Relaxed surfaces of CsLa12Zn6Ge5AsO13 (Pm)

Miller indices refer to the conventional cell with roughly a = 7.2 Å, b = 4.1 Å, c = 50.8 Å, beta = 92.7°. A slab's termination, or an adsorbate's site, needn't be the most stable one. Unless it was free, the lattice is the bulk crystal's, which may come from another functional.

A (213) slab (8 As, 8 Cs, 40 Ge, 96 La, 104 O and 48 Zn atoms), relaxed in r2SCAN with the first 115 atoms held:
304
Lattice="10.9511 0 0 -3.0995 51.659 0 0 0 27.1409" pbc="T T F"
La 7.438 2.752 11.626
Zn 8.206 14.284 11.56
O 1.986 19.189 11.643
La 7.462 35.712 11.649
Ge -1.141 38.151 11.666
O 3.551 43.03 11.698
O 5.1 1.296 11.811
La 9.795 5.75 11.763
Ge 1.197 8.166 11.782
O 1.206 41.191 11.8
Ge 5.899 46.07 11.832
La -2.706 48.513 11.849
La 9.025 27.708 11.925
Zn 0.421 30.147 11.942
O 5.116 35.025 11.976
La -0.354 51.513 11.981
O 7.428 5.078 12.068
O 8.25 17.252 12.192
Zn 1.984 22.144 12.218
La 4.332 24.581 12.235
La 1.205 43.543 12.259
Zn 3.552 45.98 12.275
O -2.702 50.862 12.313
Ge 3.531 14.16 12.478
La 5.883 16.577 12.497
O 0.42 33.1 12.518
O 2.738 3.138 12.614
La 8.243 19.606 12.644
Zn 5.116 37.978 12.552
La 7.462 40.418 12.569
Zn 7.472 8.043 12.7
Ge -0.363 22.053 12.66
O 4.332 26.933 12.694
Cs 9.771 11.057 12.772
O 1.984 25.095 12.794
Ge 6.678 29.973 12.828
La -1.925 32.413 12.845
La 0.394 2.474 12.948
O 3.553 48.932 12.853
Zn 1.229 13.986 12.958
O 5.893 18.923 12.967
La 0.421 35.452 12.978
Ge 2.769 37.891 12.996
O 7.462 42.77 13.028
O 8.988 1.045 13.116
La 2.731 5.484 13.064
As 5.081 7.851 13.07
O 5.116 40.931 13.13
Ge -1.142 45.811 13.162
La 1.206 48.247 13.179
La 1.985 27.447 13.254
Zn 4.332 29.887 13.271
O -1.924 34.765 13.306
La 3.548 51.258 13.302
O 0.405 4.787 13.413
O 1.193 17.021 13.508
Zn 5.895 21.881 13.548
La 8.242 24.322 13.564
La 5.116 43.284 13.589
Zn 7.462 45.722 13.605
O 1.202 50.588 13.633
As 7.467 13.954 13.849
O 4.331 32.84 13.847
La 9.817 16.318 13.854
Zn -1.925 37.718 13.882
La 0.421 40.158 13.898
O 6.656 2.895 13.956
Zn 0.367 7.821 13.962
La 1.2 19.365 13.974
Ge 3.549 21.797 13.992
O 8.242 26.674 14.024
Cs 2.777 10.749 14.147
O 5.895 24.836 14.124
Zn 5.076 13.764 14.219
Ge -0.362 29.714 14.157
La 1.985 32.153 14.175
O 7.46 48.673 14.18
La 4.307 2.233 14.285
O 9.807 18.669 14.302
La 4.332 35.192 14.308
Ge 6.679 37.632 14.325
La 6.664 5.23 14.422
Ge 9.017 7.646 14.441
O 0.421 42.51 14.357
O 1.969 0.776 14.47
O -1.925 40.671 14.459
Ge 2.768 45.55 14.492
La 5.115 47.994 14.509
La 5.895 27.188 14.584
Zn 8.242 29.627 14.601
O 1.986 34.505 14.635
La 7.466 50.993 14.64
O 4.298 4.559 14.728
O 5.119 16.733 14.851
Zn -1.146 21.624 14.877
La 1.201 24.061 14.894
La -1.925 43.024 14.919
Zn 0.422 45.461 14.935
O 5.119 50.342 14.972
Ge 0.4 13.64 15.137
La 2.753 16.057 15.156
O 8.241 32.581 15.177
Zn 1.985 37.458 15.211
La 4.332 39.898 15.228
O 10.559 2.618 15.273
La 5.113 19.086 15.303
Ge 7.458 21.534 15.319
Zn 4.342 7.523 15.359
Cs 6.641 10.537 15.431
O 1.201 26.414 15.354
O -1.146 24.575 15.453
Ge 3.548 29.454 15.487
La 5.895 31.893 15.504
O 0.422 48.412 15.512
La 8.215 1.954 15.607
Cs 8.457 12.144 8.114
As 2.924 15.161 8.273
Ge 9.336 22.859 8.306
O 7.467 18.051 8.386
Zn 0.693 22.772 8.376
La 3.354 25.43 8.45
Ge 6.112 30.921 8.5
Ge 4.01 8.196 8.566
La 5.274 17.306 8.702
O -0.359 33.867 8.741
Zn 3.822 38.615 8.709
Ge 1.508 38.71 8.666
O 1.93 3.83 8.849
La 7.423 20.281 8.759
La 6.491 41.263 8.782
Ge -1.718 46.79 8.829
Zn 6.202 8.677 8.887
Cs 2.305 11.374 8.987
O 3.432 27.587 8.976
La 8.393 33.135 9.044
O 1.289 25.934 9.062
La -0.403 36.106 9.097
O 2.727 49.797 9.148
La 1.857 6.042 9.199
Zn 0.92 14.67 9.214
O 5.305 19.575 9.233
Zn 3.955 30.652 9.295
O 6.564 43.424 9.317
La 0.556 49.084 9.334
La 10.618 3.072 9.352
O 4.423 41.761 9.363
Zn 5.003 22.585 9.509
La 1.254 28.213 9.456
La 5.88 0.355 9.646
O -0.276 5.382 9.644
O 8.426 35.421 9.558
O 8.552 1.678 9.652
Ge 6.737 14.798 9.714
Zn 7.078 46.511 9.655
Ge 2.642 22.569 9.812
La 7.459 25.043 9.758
La 4.386 44.05 9.774
O 0.535 51.449 9.774
La 8.973 17.064 9.876
O 0.246 17.785 9.929
Zn 8.151 38.424 9.878
O 5.044 25.474 10.05
Ge -1.056 30.481 10.036
O 5.694 3.599 10.082
La 0.35 20.008 10.145
Ge 5.777 38.417 10.145
La -0.376 40.897 10.098
Zn 4.347 14.49 10.204
La 1.175 32.9 10.209
As 8.064 8.608 10.331
Zn 10.387 8.61 10.327
O 3.371 33.66 10.264
La 3.399 2.908 10.38
O 8.953 19.505 10.37
O 7.343 27.178 10.4
O 8.173 41.308 10.395
Ge 2.072 46.333 10.358
La 5.75 5.813 10.48
Zn 7.448 30.337 10.456
La 3.481 35.868 10.482
La 4.296 48.711 10.547
La 5.162 27.943 10.559
O 6.483 49.387 10.634
O 0.941 1.666 10.718
Zn 9.108 22.381 10.74
O 1.129 35.356 10.708
O -0.495 43.043 10.712
O 3.46 5.276 10.833
Zn -0.367 46.19 10.764
La 9.664 0.016 10.917
O 4.323 17.506 10.894
La 0.408 24.842 10.933
La 8.29 43.795 10.894
Zn 3.565 8.286 11.048
As -0.373 14.275 11.131
Zn 1.269 38.213 11.09
O 4.228 51.1 11.111
La 2.007 16.847 11.206
O 7.484 33.336 11.242
La 3.526 40.686 11.245
La 4.331 19.856 11.325
Ge 6.685 22.365 11.258
Cs 5.774 11.364 11.381
O 0.427 27.219 11.432
Ge 2.773 30.198 11.446
O 9.756 3.465 11.475
O 9.064 25.272 11.495
La 5.12 32.68 11.498
O -0.291 49.226 11.521
O 2.745 18.443 15.556
O 5.799 0.676 15.722
La 10.533 4.953 15.712
La 8.238 34.926 15.654
Ge -0.366 37.408 15.708
O 1.979 40.389 15.719
O 4.291 42.335 15.663
As 1.968 7.581 15.803
La -1.922 47.688 15.785
Zn 8.98 13.471 15.861
La -1.119 26.92 15.906
O 5.874 34.271 15.911
Ge 6.664 45.244 15.901
La 0.364 50.742 15.928
O 8.18 4.226 16.085
O 9.094 16.457 16.079
Zn 1.138 29.393 16.064
O -1.899 49.981 16.099
La 1.997 42.767 16.216
La 5.07 23.818 16.259
La 6.778 15.912 16.366
Zn 2.784 21.449 16.37
O 2.901 24.562 16.443
O 1.278 32.251 16.446
Zn 4.24 45.251 16.424
O 3.581 2.402 16.489
Zn 2.166 13.195 16.58
As 4.482 13.278 16.603
O 6.852 18.127 16.571
La 9.052 18.879 16.608
La 8.193 39.667 16.596
La 1.282 1.841 16.696
Zn 8.19 7.314 16.724
La -1.074 31.737 16.671
Zn 5.909 37.27 16.697
Ge 0.335 21.301 16.777
O 5.184 26.304 16.761
O 6.014 40.436 16.754
O 4.409 48.17 16.792
O 10.003 0.113 16.881
O -0.964 33.946 16.889
La 1.231 34.706 16.944
O 1.355 4.148 16.972
La 3.581 4.777 17.034
Ge 7.582 29.191 17.008
La 2.782 26.708 17.057
Ge 3.463 37.127 17.117
O 8.313 42.14 17.102
La 2.071 47.684 17.07
Ge 5.823 6.988 17.219
La 4.502 50.554 17.233
O 1.869 16.373 17.284
Zn 5.208 29.179 17.271
Ge -0.233 45.042 17.34
La 8.978 23.56 17.38
La 5.895 42.571 17.397
O 2.174 49.909 17.444
Zn 6.283 21.111 17.486
O 4.933 32.186 17.595
Zn 0.705 7.052 17.728
La -0.282 15.683 17.678
La 1.154 39.396 17.696
Zn -2.601 45.019 17.655
O 7.336 1.995 17.816
Cs 10.237 10.314 17.811
La 1.866 18.643 17.77
O 6.802 24.191 17.829
O 8.943 25.849 17.793
O 2.341 0.119 17.924
La 5.087 1.455 17.896
Zn -1.549 36.955 17.857
O 8.064 48.044 17.88
Zn 6.35 13.097 18.042
O -0.33 17.916 18.029
La 2.81 31.5 18.055
La 4.965 34.472 18.109
O 1.125 41.676 18.093
La 7.296 4.391 18.249
O -1.023 40.027 18.172
La -2.763 50.366 18.22
Ge 8.56 13.498 18.337
Ge 4.136 20.874 18.315
O 5.14 3.658 18.423
La 6.872 26.346 18.371
Zn -1.413 28.99 18.444
O 2.766 33.74 18.411
La 5.97 47.392 18.42
Ge 0.901 28.899 18.488
As 9.617 6.6 18.641
Ge 7.245 36.69 18.654
La -0.943 42.184 18.701
Cs 4.146 9.643 18.842
Zn 1.724 44.859 18.762
O 5.907 49.624 18.783
Ge 4.033 44.811 18.859

A (011) slab (6 As, 6 Cs, 30 Ge, 72 La, 78 O and 36 Zn atoms), relaxed in r2SCAN with the first 80 atoms held:
228
Lattice="7.1668 0 0 -2.3527 50.8688 0 0 0 28.6724" pbc="T T F"
La 5.411 33.633 12.121
Cs 4.235 9.524 12.23
Zn 0.633 36.023 12.316
Ge 3.023 36.023 12.316
Zn 1.87 12.463 12.47
As -0.549 12.602 12.481
La -1.756 38.412 12.512
O 0.634 39.022 12.561
La 4.198 14.909 12.669
O 1.815 15.538 12.721
O -1.757 40.801 12.707
La 0.633 41.411 12.756
O 4.214 17.294 12.864
La 1.825 17.919 12.915
Zn -1.756 43.798 12.951
Ge 3.021 43.801 12.952
Ge -0.562 20.298 13.109
Zn 4.217 20.299 13.109
La 0.632 46.194 13.147
O -1.755 46.795 13.196
La 1.828 22.689 13.305
O 0.638 48.58 13.342
O 4.215 23.299 13.354
La -1.762 49.156 13.389
O 1.828 25.078 13.5
La 4.216 25.688 13.549
O 3.04 50.531 13.501
La 2.986 1.032 13.613
O 0.604 1.636 13.662
Ge -0.562 28.077 13.745
Zn 1.827 28.077 13.745
O 3.002 3.383 13.805
La 0.616 4.01 13.856
La 4.217 30.466 13.94
As 5.364 6.315 14.044
O 1.826 31.076 13.989
Zn 2.945 6.456 14.056
O 4.218 32.855 14.135
La 1.827 33.465 14.185
Cs 0.58 9.394 14.296
Ge -0.561 35.854 14.38
Zn 4.217 35.854 14.38
Zn 5.356 12.319 14.535
Ge 2.995 12.373 14.539
La 1.827 38.244 14.575
O 4.217 38.853 14.625
La 0.65 14.747 14.733
O 5.422 15.343 14.782
O 1.827 40.632 14.77
La 4.217 41.242 14.82
O 0.635 17.132 14.928
La 5.412 17.732 14.977
Ge -0.562 43.632 15.015
Zn 1.827 43.63 15.015
Zn 0.632 20.133 15.173
Ge 3.023 20.133 15.173
La 4.217 46.019 15.21
O 1.825 46.627 15.259
La 5.41 22.521 15.368
O 0.632 23.13 15.418
O 4.212 48.396 15.404
La 1.833 48.984 15.452
O 5.411 24.91 15.563
La 0.632 25.519 15.613
O -0.578 50.366 15.565
La 6.574 0.883 15.678
O 4.176 1.449 15.724
Ge 3.021 27.908 15.808
Zn 5.411 27.909 15.808
O 6.558 3.243 15.871
La 4.165 3.831 15.919
La 0.633 30.298 16.003
Ge 1.82 6.208 16.113
Zn 6.626 6.264 16.117
O 5.409 30.908 16.053
O 0.635 32.687 16.198
La 5.411 33.297 16.248
Cs 4.235 9.187 16.356
Zn 0.633 35.686 16.443
Ge 3.023 35.686 16.443
Ge 3.215 36.529 7.856
As 6.423 13.057 8.125
Zn 0.978 36.198 8.362
Ge 2.611 44.234 8.425
Ge -0.19 20.669 8.601
La -1.698 38.763 8.579
Zn 1.465 12.737 8.69
O 0.495 39.42 8.727
La 4.153 15.241 8.754
O -1.689 41.056 8.848
La 0.528 41.686 8.792
Cs 0.429 9.374 8.944
O 1.944 15.89 8.873
La 1.916 18.157 8.948
Zn 4.907 44.123 8.875
O 4.127 17.529 9.018
Zn 4.686 20.625 9.06
La 0.512 46.702 9.148
Ge -0.92 28.429 9.246
O 0.449 49.026 9.347
La 1.901 23.061 9.353
O -1.691 47.255 9.379
O 4.118 23.668 9.505
O 0.767 1.818 9.65
As 5.588 6.444 9.622
O 1.932 25.334 9.642
La 4.148 25.953 9.589
La -1.819 49.523 9.598
Zn 1.371 28.416 9.702
La 3.053 1.26 9.82
La 0.715 4.106 9.843
O 2.912 3.542 9.972
La 4.153 30.836 9.98
Zn 4.16 36.065 10.046
O 3.006 50.826 9.961
O 1.942 31.424 10.144
Zn 3.364 6.751 10.157
La 1.924 33.721 10.189
Ge -0.576 36.19 10.209
Zn 5.485 12.534 10.279
O 4.112 33.107 10.294
Ge 3.079 12.684 10.391
La 1.825 38.578 10.432
La 0.629 15.078 10.616
O 4.209 39.162 10.558
O 5.418 15.656 10.714
O 1.805 41.017 10.683
La 4.19 41.565 10.697
O 0.65 17.503 10.842
Ge -0.601 44.005 10.767
Zn 1.883 44.007 10.756
La 5.426 18.057 10.853
Zn 0.552 20.468 10.927
Ge 3.041 20.478 10.946
La 4.197 46.331 11.085
O 1.769 46.947 11.112
La 5.421 22.86 11.245
O 0.642 23.433 11.332
O 4.221 48.693 11.406
La 1.849 49.308 11.385
O 5.404 25.27 11.485
La 0.625 25.849 11.484
O -0.564 50.694 11.521
La 6.543 1.189 11.622
Ge 3.01 28.246 11.586
Zn 5.496 28.254 11.568
O 4.174 1.806 11.738
O 6.618 3.573 11.733
La 4.202 4.173 11.809
Ge 1.775 6.575 11.89
Zn 6.544 6.627 11.851
La 0.621 30.65 11.884
O 5.395 31.197 11.966
O 0.618 33.042 12.13
La -1.753 38.052 16.617
O 0.628 38.636 16.648
As -0.527 12.235 16.671
Zn 2.055 12.023 16.777
La 4.209 14.591 16.757
O 1.824 15.166 16.817
O -1.77 40.48 16.805
La 0.618 41.054 16.88
O 4.222 17.004 16.95
La 1.838 17.574 17.041
Zn -1.697 43.472 17.214
Ge 2.984 43.454 17.21
Ge -0.54 19.954 17.346
Zn 4.136 19.952 17.349
La 0.612 45.824 17.257
O -1.811 46.429 17.346
O 0.643 48.201 17.326
La 1.838 22.356 17.426
O 4.225 22.94 17.443
La -1.735 48.817 17.461
O 1.827 24.781 17.594
O 3.022 50.211 17.562
La 2.96 0.699 17.681
O 0.594 1.332 17.656
La 4.216 25.346 17.664
O 3.042 3.068 17.947
La 0.629 3.691 17.952
Ge -0.562 27.744 17.975
Zn 1.929 27.734 17.981
La 4.229 30.171 18.068
O 1.839 30.75 18.068
As 5.354 6.013 18.254
O 4.233 32.604 18.269
La 1.834 33.187 18.278
Zn 2.799 6.202 18.388
Zn 4.905 11.964 18.385
Zn 4.355 35.604 18.545
La 1.89 37.936 18.531
O 4.102 38.54 18.482
O 5.55 15.095 18.602
O 1.924 40.225 18.62
La 0.578 14.471 18.681
Ge -0.404 35.487 18.677
Cs 0.441 9.219 18.765
O 0.55 16.754 18.797
La 4.135 40.842 18.763
La 5.495 17.358 18.922
Zn 1.329 43.287 19.098
O 1.885 46.444 19.099
O -0.552 50.053 19.099
Ge 2.727 11.98 19.159
Zn 1.098 19.801 19.242
La 4.092 45.87 19.238
La 5.486 22.252 19.326
O 0.537 22.876 19.28
La 1.756 48.724 19.252
O 5.525 24.55 19.41
O 4.029 48.18 19.417
La 6.6 0.513 19.452
O 6.461 2.786 19.634
La 0.572 25.144 19.566
Ge -0.972 43.276 19.553
O 4.339 1.022 19.733
Ge 3.396 19.766 19.682
La 4.279 3.332 19.902
Zn 4.982 27.575 19.858
La 0.639 30.029 19.947
O 5.621 30.738 19.85
Zn -0.07 6.004 19.979
O 0.661 32.345 20.13
La -1.499 32.971 20.145
Ge 2.691 27.569 20.316
Ge 2.11 5.707 20.691
Cs 4.116 8.641 21.233

A (210) slab (8 As, 8 Cs, 40 Ge, 96 La, 104 O and 48 Zn atoms), relaxed in r2SCAN with the first 130 atoms held:
304
Lattice="10.9511 0 0 -1.5397 50.7313 0 0 0 28.9342" pbc="T T F"
Zn 9.032 6.754 12.237
O 2.76 31.328 12.178
Ge 5.108 43.935 12.169
Zn 0.413 20.509 12.251
La 2.761 33.724 12.263
As 9.027 12.772 12.441
O 0.413 23.513 12.356
La 0.414 25.909 12.441
La 2.761 38.515 12.432
O 5.12 50.682 12.42
O 2.761 40.911 12.515
As 6.641 6.623 12.632
La 0.414 30.701 12.609
Zn 2.761 43.916 12.621
Ge 9.018 20.489 12.702
O 0.415 33.096 12.694
O 2.759 46.922 12.724
Zn 6.635 12.643 12.837
Zn 0.414 36.104 12.799
La 2.765 49.285 12.814
O 4.298 1.896 12.923
O 0.415 39.111 12.905
La 4.291 4.285 12.999
O 6.679 15.674 12.994
Ge 9.018 28.289 12.976
La 0.415 41.506 12.989
La 6.672 18.069 13.071
Cs 4.337 9.654 13.24
La 6.671 22.871 13.238
La 0.414 46.302 13.156
O 0.418 48.695 13.244
O 6.672 25.267 13.323
Ge 9.019 36.088 13.251
La 1.954 1.293 13.358
La 4.313 15.055 13.402
Zn 6.671 28.274 13.428
O 1.965 3.651 13.452
Zn 1.927 6.733 13.517
O 4.323 17.446 13.498
O 6.67 31.281 13.532
Ge 9.018 43.886 13.524
Zn 4.325 20.459 13.606
La 6.671 33.676 13.617
O 4.324 23.467 13.71
O 9.008 50.64 13.748
Ge 1.96 12.665 13.763
La 4.324 25.862 13.795
La 6.672 38.468 13.785
O 6.671 40.863 13.869
Ge 10.577 6.636 14.019
La 4.325 30.654 13.963
O 4.326 33.049 14.048
Zn 6.672 43.868 13.975
Ge 1.978 20.445 14.057
O 6.672 46.873 14.081
Zn 4.325 36.056 14.153
La 6.667 49.241 14.159
O 8.216 1.867 14.286
Zn -0.341 12.569 14.265
O -0.378 15.653 14.331
Ge 1.977 28.242 14.33
O 4.325 39.063 14.259
La 4.325 41.459 14.342
La 8.224 4.247 14.38
La -0.371 18.041 14.422
Cs 8.2 9.647 14.542
La 4.325 46.249 14.511
La -0.369 22.823 14.592
Ge 1.978 36.04 14.604
O 4.322 48.632 14.591
La 5.867 1.265 14.715
O -0.369 25.219 14.676
O 5.857 3.632 14.787
La 8.246 15.013 14.783
Zn -0.369 28.226 14.781
Zn 5.902 6.659 14.944
O 8.236 17.405 14.855
O -0.37 31.233 14.886
Ge 1.977 43.84 14.877
Zn 8.234 20.414 14.959
La -0.369 33.629 14.971
As 5.896 12.677 15.149
O 8.234 23.418 15.064
La 8.235 25.814 15.148
La -0.369 38.42 15.139
O 1.989 50.587 15.128
O -0.37 40.816 15.223
As 3.51 6.528 15.34
La 8.235 30.606 15.317
Zn -0.369 43.821 15.329
Ge 5.887 20.394 15.41
O 8.236 33.001 15.402
O -0.371 46.827 15.432
Zn 3.505 12.548 15.545
Zn 8.235 36.009 15.507
La -0.365 49.19 15.522
O 1.167 1.801 15.631
O 8.235 39.016 15.613
La 1.16 4.19 15.707
O 3.549 15.579 15.702
Ge 5.888 28.194 15.684
La 8.235 41.411 15.696
La 3.542 17.974 15.778
Cs 1.206 9.559 15.948
La 3.541 22.776 15.945
La 8.235 46.207 15.864
O 3.541 25.172 16.03
Ge 5.888 35.993 15.958
O 8.238 48.6 15.952
La 9.775 1.198 16.065
La 1.182 14.96 16.11
Zn 3.541 28.179 16.135
O 9.785 3.556 16.16
Zn 9.748 6.638 16.225
O 1.192 17.351 16.205
O 3.54 31.186 16.24
Ge 5.888 43.791 16.231
Zn 1.194 20.364 16.313
La 3.541 33.581 16.325
O 1.193 23.372 16.418
Ge 9.781 12.57 16.471
La 1.194 25.767 16.502
La 3.541 38.373 16.493
O 5.877 50.545 16.456
O 3.541 40.768 16.577
Ge 7.447 6.541 16.726
La 1.194 30.559 16.671
Zn 3.541 43.773 16.683
Ge 9.799 20.35 16.765
O 1.195 32.954 16.756
Cs 7.758 8.666 7.872
Ge 7.737 20.66 8.245
Zn 10.043 20.65 8.364
Cs 3.676 10.329 8.588
Ge 7.361 12.395 8.554
O 3.512 2.037 9.079
La 3.388 4.285 9.16
O 5.802 15.909 9.177
La 5.815 18.18 9.16
La 5.859 23.09 9.334
As 1.181 13.065 9.468
La 3.63 15.25 9.501
O 5.897 25.371 9.487
La 1.237 1.338 9.734
O 1.352 3.654 9.718
Zn 9.677 12.839 9.692
O 3.648 17.535 9.656
Zn 3.294 20.596 9.679
O 5.906 31.471 9.694
La 5.813 33.727 9.741
As 9.562 6.472 9.807
Ge 0.975 20.626 9.826
Zn 0.893 6.861 9.907
O 3.729 23.695 9.914
La 3.704 26.002 9.906
Ge 1.465 28.402 9.871
La 5.812 38.701 9.921
O 5.908 40.962 10.037
La 3.699 30.772 10.085
O 3.752 33.092 10.231
O 8.565 50.718 10.226
Ge 0.835 36.192 10.33
Zn 3.164 36.193 10.257
O 5.839 47.112 10.307
O 7.266 2.038 10.359
Zn 5.231 6.799 10.362
O 3.753 39.301 10.448
La 5.9 49.384 10.443
La 7.379 4.336 10.457
La 9.754 18.135 10.52
La 3.702 41.627 10.479
Ge 1.494 44.008 10.461
O 9.644 15.896 10.632
La 3.665 46.455 10.601
La 5.003 1.389 10.739
Zn 7.543 11.526 10.74
La 7.428 15.181 10.696
Zn 7.541 20.559 10.718
La 9.751 23.02 10.682
O 3.656 48.836 10.657
O 5.003 3.775 10.786
O 7.391 17.662 10.821
Zn -0.697 28.366 10.766
Ge 5.216 12.717 10.877
O 9.657 25.255 10.95
O 7.404 23.495 11.051
La 7.453 25.969 11.122
La 9.803 33.763 11.082
Zn 7.553 36.165 11.134
Ge 2.867 6.834 11.195
O 9.663 31.496 11.166
O 2.48 0.146 11.273
Ge 5.131 20.55 11.274
La 7.472 30.759 11.291
La -1.146 38.559 11.25
Zn -0.692 43.985 11.314
Zn 2.621 12.576 11.413
O 7.401 33.244 11.363
Cs 0.103 9.872 11.453
Ge 5.164 28.353 11.51
O 9.664 40.817 11.492
O 2.793 15.69 11.641
O 7.401 39.063 11.569
La 0.354 4.362 11.734
La 2.742 18.105 11.732
La 7.478 41.546 11.679
La -1.27 49.283 11.735
O 0.328 2.048 11.759
Ge 5.12 36.144 11.77
O -1.335 46.959 11.759
La 2.755 22.947 11.891
La 7.433 46.28 11.856
La 8.98 1.383 11.998
La 0.381 15.066 12.009
O 2.778 25.36 12.012
Zn 2.711 28.321 12.016
O 7.352 48.717 12.018
O 8.91 3.746 12.119
O 0.44 17.526 12.158
O 3.64 46.733 16.802
O 5.189 1.721 16.881
Zn 1.325 35.981 16.929
O 1.172 38.958 16.908
La 3.54 49.113 16.884
O 7.516 15.474 16.998
La 1.201 41.351 17.03
La 2.846 1.207 17.149
O 2.926 3.508 17.094
La 5.108 4.175 17.069
Zn 5.132 7.728 17.126
La 7.442 17.932 17.094
Ge 9.763 28.143 17.112
O 1.257 48.405 17.112
O 5.252 17.192 17.21
La 1.219 46.106 17.18
La 5.137 14.918 17.272
La 7.457 22.712 17.26
O 7.5 25.184 17.327
Zn 7.38 12.45 17.39
O 5.252 23.425 17.433
Ge 9.847 35.927 17.367
Zn 4.647 20.318 17.612
O 7.496 31.038 17.557
O -0.895 50.311 17.604
La 5.153 25.66 17.701
Zn 7.357 28.132 17.668
O 5.238 32.791 17.721
La 7.424 33.535 17.68
Ge -1.184 43.727 17.666
Zn 0.735 12.398 17.842
La 7.378 38.321 17.819
La 5.146 30.568 17.88
O 7.496 40.795 17.905
Zn 2.756 6.478 17.978
As 2.995 12.797 17.97
O 5.218 39.07 17.971
O 7.534 46.723 18.087
O 8.957 1.6 18.241
As 0.307 6.251 18.191
O 0.229 15.6 18.178
Zn 7.366 43.733 18.22
La 7.593 49.125 18.152
La 8.956 3.975 18.304
La 0.263 17.903 18.298
La 5.143 41.29 18.25
La 6.684 1.061 18.422
Zn 5.012 35.848 18.445
O 6.804 3.325 18.515
Ge 2.471 20.291 18.463
La 0.26 22.7 18.477
O 0.214 25.015 18.486
La 5.2 46.243 18.498
O 5.293 48.519 18.535
La 9.107 14.937 18.597
Ge 2.969 28.057 18.552
O 2.395 50.453 18.649
O 9.013 17.214 18.665
Zn 0.645 28.097 18.717
O 0.283 31.124 18.734
O 9.01 23.307 18.89
La 0.333 33.441 18.892
Ge 2.613 35.933 18.965
La 0.353 38.321 19.035
O 0.257 40.63 19.037
La 9.037 25.594 19.054
Ge 2.99 43.721 19.117
Cs 8.796 8.817 19.219
La 9.065 30.54 19.228
O 9.106 32.811 19.155
O 0.244 46.788 19.172
La 0.363 49.116 19.157
Ge 4.931 6.903 19.317
Zn 0.661 43.658 19.261
O 9.08 38.864 19.403
Zn 8.69 36.157 19.572
La 9.053 41.167 19.597
La 9.104 46.201 19.8
O 9.039 48.461 19.817
Cs 4.766 10.621 19.927
Zn 4.854 28.031 20.013
Ge 7.159 28.015 20.131
Ge 6.552 35.444 20.291
Zn 4.884 43.647 20.568
Ge 7.193 43.68 20.682
